Relaxed structures: amorphous Ge10Ga7Te53Se30

A learned potential made each cell by melting and quenching, and DFT then relaxed it at 0 K.

A cell of the glass, with its volume free (Ga6Ge10Se29Te51), relaxed in r2SCAN+rVV10:
96
Lattice="14.7408 0 0 0 14.7408 0 0 0 14.7408" pbc="T T T"
Se 10.923 6.874 0.406
Te 13.47 6.63 0.687
Te 10.65 3.171 0.751
Se 4.294 14.376 0.751
Ga 13.21 12.144 0.894
Te 2.471 6.628 1.234
Te 8.383 9.762 1.232
Se 11.046 13.179 1.359
Te 8.135 3.856 1.645
Se 4.792 3.552 1.661
Se 12.623 9.944 1.854
Ge 10.508 11.008 2.186
Se 0.325 13.058 2.222
Ge 5.094 1.287 2.283
Te 7.694 1.005 2.447
Te 4.256 12.673 2.608
Te 13.504 1.218 2.723
Te 6.99 12.9 3.275
Te 11.914 3.473 3.379
Te 6.177 6.854 3.81
Te 3.322 7.225 3.828
Te 7.136 9.444 3.814
Te 1.4 4.164 3.938
Te 9.078 5.288 4.08
Te 1.485 9.904 4.173
Te 14.123 11.839 4.31
Te 13.971 6.464 4.533
Te 11.867 8.322 4.509
Se 9.939 11.304 4.503
Te 3.98 0.903 4.587
Te 4.073 3.667 4.755
Te 11.015 13.667 4.782
Te 0.319 1.785 4.894
Te 8.999 1.699 5.99
Ga 0.422 8.282 5.997
Te 6.524 13.769 5.955
Te 11.531 2.599 6.155
Te 7.298 3.914 6.201
Te 10.752 6.531 6.364
Te 0.321 13.27 6.463
Te 2.83 11.693 6.699
Te 5.456 9.926 7.197
Te 7.774 11.738 7.312
Se 2.379 7.828 7.459
Te 8.803 8.172 7.461
Te 10.37 13.535 7.524
Te 12.138 11.285 7.8
Se 2.162 1.641 7.851
Se 13.755 8.868 7.878
Se 14.419 4.627 7.952
Te 6.299 1.836 8.147
Ga 1.652 5.799 8.714
Te 3.912 13.279 8.727
Se 13.138 0.905 8.84
Te 4.115 5.03 8.792
Ga 0.239 2.473 9.038
Ge 3.986 2.503 9.125
Ga 1.012 8.99 9.17
Te 10.274 9.731 9.216
Te 12.263 5.531 9.654
Te 5.106 9.261 9.892
Te 14.265 13.616 10.059
Te 7.213 14.205 10.346
Ge 3.663 11.41 10.476
Se 1.39 10.761 10.739
Te 10.636 2.41 10.805
Se 1.198 7.069 10.774
Se 0.453 3.336 11.238
Te 9.865 6.442 11.164
Se 1.54 14.584 11.244
Se 4.299 1.552 11.321
Se 10.7 13.07 11.261
Ge 9.378 0.241 11.607
Ge 13.763 6.468 11.622
Te 7.66 9.874 11.733
Te 5.478 5.777 11.9
Se 13.057 8.638 12.246
Ge 6.802 12.397 12.168
Ga 12.777 13.546 12.367
Ge 0.42 1.437 12.644
Te 9.238 4.027 12.627
Se 3.131 5.185 12.63
Se 4.406 12.253 12.597
Ge 3.529 2.916 13.113
Ge 10.921 8.063 13.1
Se 9.874 10.194 13.287
Se 13.89 11.749 13.419
Se 13.054 0.881 13.537
Se 13.931 5.016 13.54
Se 8.676 0.465 13.873
Te 5.105 9.248 13.853
Se 5.582 2.683 14.238
Se 7.956 12.967 14.205
Te 6.264 6.792 14.368
Se 1.759 2.082 14.486
Te 2.355 9.003 14.72

A cell of the glass, with its volume free (Ga8Ge10Se30Te54), relaxed in r2SCAN+rVV10:
102
Lattice="15.1493 0 0 0 15.1493 0 0 0 15.1493" pbc="T T T"
Te 9.786 12.629 0.083
Ge 10.92 3.414 0.203
Ga 4.434 0.364 0.272
Se 2.401 5.481 0.658
Te 12.333 9.869 0.682
Se 6.731 0.948 0.821
Ge 4.1 3.799 0.823
Te 8.602 4.425 0.778
Te 9.816 6.866 1.143
Te 14.827 10.881 1.127
Ge 6.324 8.736 1.223
Se 2.886 1.868 1.291
Se 3.875 13.38 1.305
Te 10.095 14.911 1.581
Te 0.902 8.467 1.716
Te 12.941 14.192 1.939
Te 14.566 3.44 2.28
Te 4.259 9.529 2.511
Te 11.853 3.032 2.601
Se 5.526 4.233 2.688
Te 0.631 14.466 2.833
Ge 6.29 1.955 2.895
Se 7.854 8.341 3.024
Te 11.088 10.52 3.075
Te 13.63 7.109 3.183
Se 7.099 12.833 3.214
Ge 4.92 13.682 3.417
Se 8.458 2.427 3.814
Se 0.059 1.662 3.938
Te 2.167 5.343 4.209
Se 4.958 0.715 4.425
Ge 12.636 9.138 4.649
Se 3.355 12.518 4.826
Te 12.279 13.881 4.842
Te 11.119 5.811 4.939
Te 6.244 9.18 4.906
Ge 15.13 6.291 5.214
Ga 7.263 11.599 5.256
Te 14.878 10.24 5.361
Te 8.635 0.481 5.552
Te 14.825 13.939 5.705
Se 9.597 11.69 5.81
Te 11.257 1.133 5.964
Te 3.97 5.358 6.41
Te 9.276 4.359 6.51
Te 13.739 4.428 6.508
Te 11.398 8.069 6.673
Se 0.274 8.164 6.703
Ge 4.211 12.68 7.039
Se 6.522 12.865 7.16
Se 0.648 3.083 7.405
Te 3.225 10.479 8.154
Se 2.596 6.371 8.265
Te 12.121 11.133 8.332
Te 5.588 8.853 8.45
Te 9.293 11.215 8.381
Te 7.159 2.761 8.833
Te 3.366 14.41 8.774
Te 10.206 5.32 8.89
Se 15.104 12.131 8.878
Ge 1.526 4.425 9.135
Te 9.728 14.254 9.124
Te 5.932 5.159 9.269
Te 8.106 6.96 9.638
Te 13.634 14.118 9.614
Te 11.275 1.466 9.761
Se 0.825 8.884 10.063
Se 3.07 2.995 10.333
Ga 3.606 12.232 10.297
Te 0.694 0.522 10.382
Se 14.832 5.245 10.504
Se 11.912 7.822 10.656
Ga 11.984 10.233 10.815
Ge 0.313 11.008 10.972
Ga 14.212 7.737 11.147
Se 5.85 11.761 11.058
Te 5.541 9.263 11.153
Te 7.424 2.188 11.536
Te 9.585 10.901 11.666
Te 10.216 13.595 11.822
Te 10.117 2.899 11.891
Te 14.33 2.102 12.108
Se 3.176 6.475 12.143
Se 2.093 12 12.13
Se 13.59 11.093 12.376
Ga 3.378 4.038 12.471
Ga 0.842 5.823 12.594
Te 7.039 14.511 12.634
Te 4.316 15.139 12.846
Se 14.692 7.552 13.49
Te 10.668 7.075 13.634
Te 1.054 3.534 13.89
Se 5.268 3.68 13.896
Te 12.568 5.131 14.1
Se 10.235 1.321 14.311
Te 13.497 0.453 14.353
Se 6.994 10.044 14.439
Ga 3.738 7.066 14.469
Se 6.071 6.82 14.946
Te 6.976 12.573 14.945
Te 2.947 9.498 15.059
Te 0.726 14.389 15.056

A cell of the glass, with its volume free (Ga6Ge10Se30Te52), relaxed in r2SCAN+rVV10:
98
Lattice="14.8647 0 0 0 14.8647 0 0 0 14.8647" pbc="T T T"
Te 0.269 10.055 0.054
Te 14.788 2.063 0.734
Te 12.513 13.409 0.659
Ge 6.78 3.874 0.945
Se 2.639 10.566 1.037
Te 11.33 7.568 1.083
Se 14.682 5.9 1.551
Se 8.641 10.089 1.59
Te 2.628 3.233 1.773
Te 9.006 4.526 2.145
Te 0.704 13.678 2.159
Se 7.753 14.284 2.377
Se 5.257 3.314 2.644
Se 6.022 7.572 2.642
Se 5.181 11.349 2.721
Te 13.248 9.733 2.855
Te 13.179 2.086 3.146
Ge 6.924 9.762 3.14
Ge 0.386 6.708 3.712
Te 10.941 13.028 3.66
Ge 6.167 13.2 3.85
Se 0.642 9.052 3.866
Se 1.658 12.048 3.908
Se 4.486 14.857 3.898
Ga 14.451 0.001 4.192
Te 9.344 0.36 4.19
Te 2.494 5.358 4.625
Te 7.654 3.71 4.733
Te 9.659 7.73 4.691
Te 4.775 6.999 4.856
Te 13.181 6.057 5.187
Ga 2.831 13.692 5.182
Te 11.917 9.176 5.308
Te 14.299 3.481 5.388
Te 10.285 3.465 5.486
Te 8.012 10.014 5.485
Se 1.463 0.799 5.56
Te 12.847 13.378 5.63
Te 3.806 9.722 5.854
Se 6.704 12.604 6.047
Te 6.534 1.139 6.153
Te 4.262 2.798 6.801
Te 0.476 11.787 7.113
Te 3.356 12.188 7.339
Te 10.349 5.459 7.392
Te 0.464 7.182 7.691
Se 5.596 4.635 7.883
Te 0.768 4.255 8.166
Te 4.23 8.124 8.207
Te 0.405 0.989 8.308
Se 7.905 1.488 8.272
Se 7.636 7.487 8.376
Te 10.143 10.598 8.624
Te 9.056 13.124 8.618
Te 11.255 3.32 8.995
Te 12.888 8.026 8.965
Se 1.939 8.437 9.38
Te 13.907 12.158 9.4
Te 2.899 0.543 9.48
Ga 6.564 3.133 9.48
Ge 8.212 9.315 9.832
Se 6.423 10.779 10.291
Ge 14.489 3.866 10.552
Ga 7.397 6.498 10.597
Se 14.111 1.509 10.657
Te 10.505 14.253 10.679
Te 13.996 9.733 10.768
Se 12.254 4.67 10.91
Se 8.249 4.191 10.998
Te 4.844 6.642 11.041
Te 2.698 13.097 10.975
Se 5.033 2.487 11.227
Ga 5.237 9.176 11.577
Se 8.859 8.031 11.741
Se 3.001 10.009 12.078
Te 1.413 4.712 12.206
Se 6.78 14.061 12.488
Ge 6.59 3.498 12.675
Ge 9.059 13.488 12.701
Te 1.552 1.846 12.901
Te 13.572 13.054 12.905
Te 11.398 2.009 13.017
Se 14.179 6.888 12.957
Se 9.356 11.217 13.113
Te 1.445 13.702 13.381
Te 12.367 8.728 13.686
Se 6.045 8.946 13.95
Se 5.961 5.312 14.074
Ge 3.649 9.266 14.229
Se 7.422 2.056 14.36
Te 9.938 5.619 14.472
Te 3.731 1.672 14.602
Ga 7.442 10.923 14.569
Te 10.238 0.092 14.749
Se 3 6.998 14.685
Te 5.924 13.028 14.708
Te 12.37 3.84 14.759
Ge 0.696 7.461 14.837

A cell of the glass, with its volume free (Ga8Ge10Se30Te54), relaxed in r2SCAN+rVV10:
102
Lattice="15.0738 0 0 0 15.0738 0 0 0 15.0738" pbc="T T T"
Ge 14.149 5.62 0.056
Se 11.853 13.578 0.055
Se 5.019 1.788 0.315
Se 12.355 10.026 0.636
Te 5.206 8.144 0.757
Ga 14.024 14.611 0.822
Te 8.569 13.234 0.924
Te 11.725 5.548 1.156
Se 13.117 1.819 1.311
Te 2.766 2.67 1.258
Te 2.543 8.153 1.374
Te 5.653 5.537 1.749
Se 0.618 5.135 1.806
Ge 12.443 11.994 1.914
Te 6.175 12.408 2.09
Te 8.276 5.873 2.325
Se 9.543 1.257 2.427
Se 14.481 13.036 2.524
Te 2.058 0.35 2.641
Ga 14.43 3.365 2.752
Ge 11.651 1.828 3.267
Te 3.211 11.848 3.305
Te 12.215 4.41 3.828
Te 12.702 8.108 3.751
Te 10.251 9.492 3.859
Se 5.774 9.09 4.037
Se 11.255 11.837 3.966
Te 2.454 7.937 4.199
Te 7.427 11.017 4.291
Te 1.104 10.358 4.505
Ga 8.451 1.424 4.588
Te 0.528 1.835 4.61
Se 6.45 2.743 4.686
Se 8.548 6.274 4.903
Se 12.655 0.567 4.981
Te 2.593 3.788 4.985
Se 4.461 0.108 5.329
Ge 3.554 12.984 5.618
Te 8.426 14.017 5.566
Ga 6.602 7.618 5.749
Te 0.298 6.523 5.936
Se 9.899 2.68 6.048
Ga 7.931 4.048 5.993
Te 13.845 8.821 6.175
Se 4.822 6.096 6.27
Te 13.325 2.875 6.532
Te 1.169 12.916 6.672
Ge 6.135 14.281 6.782
Se 5.19 12.132 7.144
Te 10.997 5.737 7.609
Se 7.446 8.823 7.639
Te 2.003 3.846 7.707
Te 1.852 0.35 7.786
Te 12.11 13.211 7.912
Se 3.451 9.153 7.973
Te 13.705 5.381 8.078
Te 10.008 0.219 8.208
Te 10.855 10.784 8.209
Se 7.905 4.689 8.295
Ge 5.66 5.321 8.344
Te 4.341 3.149 8.927
Te 6.456 0.558 9.006
Te 14.47 0.809 8.996
Ge 5.512 8.789 9.023
Te 10.568 7.476 9.687
Te 11.318 2.14 9.937
Te 14.849 8.908 9.932
Te 8.395 13.805 9.932
Ga 2.261 9.687 10.012
Se 5.289 6.726 10.236
Se 2.534 12.09 10.207
Te 13.907 13.535 10.448
Se 1.198 5.46 10.739
Te 6.354 10.605 10.748
Te 10.068 11.093 10.876
Te 12.375 5.987 11.278
Se 12.467 10.841 11.736
Ge 4.295 11.874 11.744
Te 6.558 3.239 11.933
Ge 0.806 7.525 11.866
Se 2.53 1.965 12.047
Se 2.957 8.556 12.088
Te 11.759 0.72 12.232
Te 5.1 14.283 12.407
Ge 1.546 4.028 12.611
Te 0.92 13.57 12.601
Te 7.294 7.716 12.922
Ga 4.371 2.926 13.344
Te 8.915 5.432 13.253
Te 7.851 1.258 13.419
Te 14.106 3.723 13.39
Se 11.146 6.787 13.379
Te 8.284 11.593 13.805
Se 0.136 11.533 13.865
Te 10.303 2.35 13.972
Se 3.225 5.011 13.966
Ga 12.793 11.603 13.952
Se 14.845 7.695 14.088
Te 3.617 10.981 14.09
Se 0.294 0.412 14.181
Te 8.599 9.082 14.982
Te 4.183 13.677 14.97

A cell of the glass, with its volume free (Ga6Ge10Se30Te52), relaxed in r2SCAN+rVV10:
98
Lattice="14.77 0 0 0 14.77 0 0 0 14.77" pbc="T T T"
Se 8.349 2.088 0.022
Se 4.971 4.185 0.11
Se 1.672 14.171 0.087
Te 1.551 6.697 0.192
Te 12.449 6.867 0.218
Te 14.6 10.818 0.178
Te 14.073 1.534 0.281
Te 7.928 6.789 0.382
Te 4.435 6.69 0.616
Te 11.911 3.158 0.976
Te 3.279 10.176 1.272
Ga 6.803 0.829 1.407
Se 12.903 14.32 1.37
Ge 3.191 0.558 1.472
Te 9.454 9.182 1.486
Ga 0.17 13 1.608
Te 7.422 13.084 1.762
Te 8.678 4.519 2.183
Se 2.325 2.605 2.354
Ge 4.566 3.499 2.389
Te 13.471 9.657 2.398
Te 11.232 11.375 2.632
Te 5.521 9.52 2.815
Te 14.072 4.754 2.871
Se 3.871 13.826 3.181
Se 6.08 1.982 3.415
Se 1.87 8.566 3.448
Te 4.602 5.735 3.785
Te 7.456 6.347 3.844
Se 0.32 12.448 3.947
Te 9.991 0.714 4.037
Se 12.325 2.032 4.031
Te 12.067 6.004 4.319
Te 1.31 5.675 4.66
Te 0.306 0.052 4.886
Te 8.807 3.059 4.906
Te 4.856 10.949 5.043
Te 7.362 13.84 5.017
Ge 2.895 0.101 5.096
Se 8.703 9.857 5.25
Ga 10.945 10.756 5.241
Ge 11.339 3.73 5.393
Te 2.276 9.815 5.564
Se 12.934 9.452 5.659
Te 3.544 2.519 5.886
Te 1.066 3.501 6.429
Se 11.16 12.62 6.695
Se 10.356 6.729 6.884
Se 6.673 7.081 6.899
Se 3.615 13.431 6.856
Ge 8.66 8.384 7.086
Ge 8.966 13.365 7.062
Ga 5.854 14.242 7.257
Se 12.287 3.208 7.539
Ge 12.201 8.148 7.486
Se 14.028 6.646 7.624
Te 2.856 7.697 7.607
Se 9.764 0.699 7.905
Se 5.869 1.802 7.86
Te 0.243 12.656 8.007
Te 5.221 8.614 8.437
Te 7.179 12.524 8.739
Se 8.601 4.073 8.876
Ge 7.931 1.748 8.977
Te 13.358 14.568 9.185
Ge 10.878 3.778 9.42
Te 11.611 9.794 9.469
Te 0.062 10.344 9.451
Te 8.848 9.149 9.554
Te 2.384 0.502 9.812
Ge 13.733 5.881 9.858
Te 3.796 11.484 9.874
Se 14.614 3.734 10.179
Te 3.545 4.646 10.211
Se 11.411 5.909 10.413
Se 4.394 13.831 10.599
Se 10.383 13.07 10.849
Se 11.539 2.152 11.053
Se 7.508 1.207 11.214
Se 0.214 7.244 11.333
Te 6.388 5.65 11.422
Ga 9.762 0.559 11.516
Ga 1.291 5.081 11.594
Te 3.341 2.304 11.667
Te 1.873 10.745 11.681
Te 14.302 14.361 11.71
Te 8.646 6.988 12.46
Te 4.612 7.492 12.479
Te 12.101 12.742 12.682
Te 12.237 8.593 12.897
Te 6.544 9.528 13.032
Te 12.093 4.563 13.373
Te 9.991 10.214 13.783
Te 4.548 11.404 13.762
Te 7.629 13.047 13.768
Se 1.397 4.419 13.912
Te 9.847 0.069 14.172
Se 4.899 0.998 14.674

A cell of the glass, with its volume free (Ga8Ge10Se30Te54), relaxed in r2SCAN+rVV10:
102
Lattice="15.0693 0 0 0 15.0693 0 0 0 15.0693" pbc="T T T"
Ge 1.925 8.297 0.047
Te 14.445 7.735 0.346
Te 13.884 14.003 0.25
Se 2.579 14.852 0.323
Se 6.449 8.287 0.464
Te 2.084 10.876 0.645
Se 6.408 13.881 0.622
Ge 4.994 6.396 0.756
Se 12.367 11.185 0.808
Se 2.22 3.63 1.068
Ge 6.124 1.046 1.331
Te 9.157 5.338 1.297
Ge 10.515 9.794 1.561
Se 3.029 7.18 1.813
Te 8.544 1.881 1.919
Te 8.338 11.18 1.874
Te 14.093 9.901 2.149
Se 5.839 4.905 2.362
Te 14.426 3.89 2.509
Se 0.038 13.571 2.545
Ga 3.932 3.501 2.784
Te 4.729 10.678 3.047
Se 4.617 1.215 3.126
Te 9.106 13.929 3.327
Te 11.591 8.33 3.429
Te 8.96 7.212 3.531
Te 12.039 4.235 3.889
Te 13.134 13.35 4.162
Te 12.383 0.927 4.439
Se 1.458 1.007 4.602
Ge 0.724 3.218 4.647
Se 2.641 4.718 4.577
Te 7.182 10.471 4.57
Te 7.997 0.902 4.833
Se 14.61 7.123 4.811
Te 3.002 11.13 5.111
Te 7.918 4.767 5.325
Te 9.906 12.305 5.545
Ga 13.28 5.406 5.883
Se 5.667 3.235 5.997
Te 9.616 2.811 6.145
Te 6.531 7.616 6.153
Te 14.686 10.77 6.328
Te 3.129 8.665 6.471
Ge 0.528 8.319 6.583
Se 14.899 3.795 6.762
Ga 3.654 4.243 6.768
Se 4.157 14.413 6.812
Ga 2.119 0.611 6.854
Te 12.929 1.492 7.11
Te 6.216 11.35 7.287
Se 8.696 8.138 7.415
Ga 5.023 1.389 7.64
Se 11.722 5.828 7.599
Te 12.316 10.161 7.629
Te 8.335 13.264 7.556
Te 0.09 14.563 8.212
Se 2.893 2.475 8.273
Se 3.429 6.032 8.355
Te 11.149 14.658 8.389
Ge 5.669 6.759 8.533
Ga 12.78 7.692 8.579
Se 0.12 7.542 8.807
Ga 7.502 9.611 8.928
Se 6.939 1.43 9.054
Se 7.419 5.261 9.255
Te 1.231 10.539 9.6
Te 2.073 13.333 9.862
Se 5.647 8.547 10.052
Te 14.467 2.061 10.245
Te 10.555 1.442 10.388
Te 6.259 3.406 10.502
Se 8.889 10.816 10.459
Te 12.554 11.71 10.547
Te 11.218 8.075 10.745
Te 5.299 12.332 10.86
Te 13.794 4.737 11.11
Te 8.497 0.047 11.535
Te 10.476 5.647 11.8
Te 5.031 14.844 11.958
Se 1.029 10.235 12.099
Te 13.396 9.75 12.271
Te 7.168 10.929 12.349
Ge 0.515 1.076 12.431
Te 0.833 13.533 12.372
Se 2.446 2.459 12.493
Se 8.103 6.531 12.454
Te 12.427 13.876 12.472
Te 2.882 7.668 12.757
Te 4.403 5.451 13.474
Te 14.717 4.758 13.697
Te 3.969 11.246 13.671
Te 9.976 13.974 13.681
Te 11.412 2.252 14.237
Te 8.73 3.056 14.285
Ga 4.431 13.782 14.299
Se 5.469 2.302 14.449
Se 14.451 1.419 14.543
Se 10.155 8.849 14.453
Ge 3.113 1.958 14.739
Ge 8.433 7.228 14.709
Te 12.224 4.826 15.004
